Relaxed crystal structures

Ni5Al4Ge (R-3m), relaxed in r2SCAN:
{"group": "R-3m", "cell": {"a": 4.055, "c": 24.838}, "sites": [["Ge", "3a", 0, 0, 0], ["Ni", "6c", 0, 0, 0.0993], ["Al", "6c", 0, 0, 0.1995], ["Ni", "6c", 0, 0, 0.3007], ["Al", "6c", 0, 0, 0.4018], ["Ni", "3b", 0, 0, 0.5]]}

Ni5ZnAl3Ge (R3m), relaxed in r2SCAN:
{"group": "R3m", "cell": {"a": 4.051, "c": 24.827}, "sites": [["Ge", "3a", 0, 0, 0], ["Ni", "3a", 0, 0, 0.0994], ["Al", "3a", 0, 0, 0.1989], ["Ni", "3a", 0, 0, 0.2995], ["Zn", "3a", 0, 0, 0.4017], ["Ni", "3a", 0, 0, 0.5001], ["Al", "3a", 0, 0, 0.5974], ["Ni", "3a", 0, 0, 0.6968], ["Al", "3a", 0, 0, 0.799], ["Ni", "3a", 0, 0, 0.9]]}

Ni3ZnGaGe (P-6m2), relaxed in r2SCAN:
{"group": "P-6m2", "cell": {"a": 4.844, "c": 4.082}, "sites": [["Ni", "3j", 0.5002, 0.4998, 0], ["Zn", "1d", "1/3", "2/3", 0.5], ["Ga", "1f", "2/3", "1/3", 0.5], ["Ge", "1a", 0, 0, 0]]}

Ni3Ga2Ge (P-6m2), relaxed in PBEsol:
{"group": "P-6m2", "cell": {"a": 4.913, "c": 3.94}, "sites": [["Ni", "3j", 0.4994, 0.5006, 0], ["Ge", "1d", "1/3", "2/3", 0.5], ["Ga", "1f", "2/3", "1/3", 0.5], ["Ga", "1a", 0, 0, 0]]}

Ni3GaGe2 (P6/mmm), relaxed in PBEsol:
{"group": "P6/mmm", "cell": {"a": 4.948, "c": 3.885}, "sites": [["Ni", "3f", 0.5, 0, 0], ["Ge", "2d", "1/3", "2/3", 0.5], ["Ga", "1a", 0, 0, 0]]}

Ni3ZnGe2 (P6/mmm), relaxed in PBEsol:
{"group": "P6/mmm", "cell": {"a": 4.971, "c": 3.832}, "sites": [["Ni", "3f", 0.5, 0, 0], ["Ge", "2d", "1/3", "2/3", 0.5], ["Zn", "1a", 0, 0, 0]]}

Ni3GaAlGe (P-6m2), relaxed in PBEsol:
{"group": "P-6m2", "cell": {"a": 4.91, "c": 3.933}, "sites": [["Ni", "3j", 0.4994, 0.5006, 0], ["Ge", "1d", "1/3", "2/3", 0.5], ["Ga", "1f", "2/3", "1/3", 0.5], ["Al", "1a", 0, 0, 0]]}

CoNi2Ga2Ge (Cmcm), relaxed in r2SCAN:
{"group": "Cmcm", "cell": {"a": 4.865, "b": 8.673, "c": 7.807}, "sites": [["Ga", "4a", 0, 0, 0], ["Co", "4b", 0, 0.5, 0], ["Ni", "8d", 0.25, 0.25, 0], ["Ge", "4c", 0, 0.3402, 0.25], ["Ga", "4c", 0, 0.6607, 0.25]]}
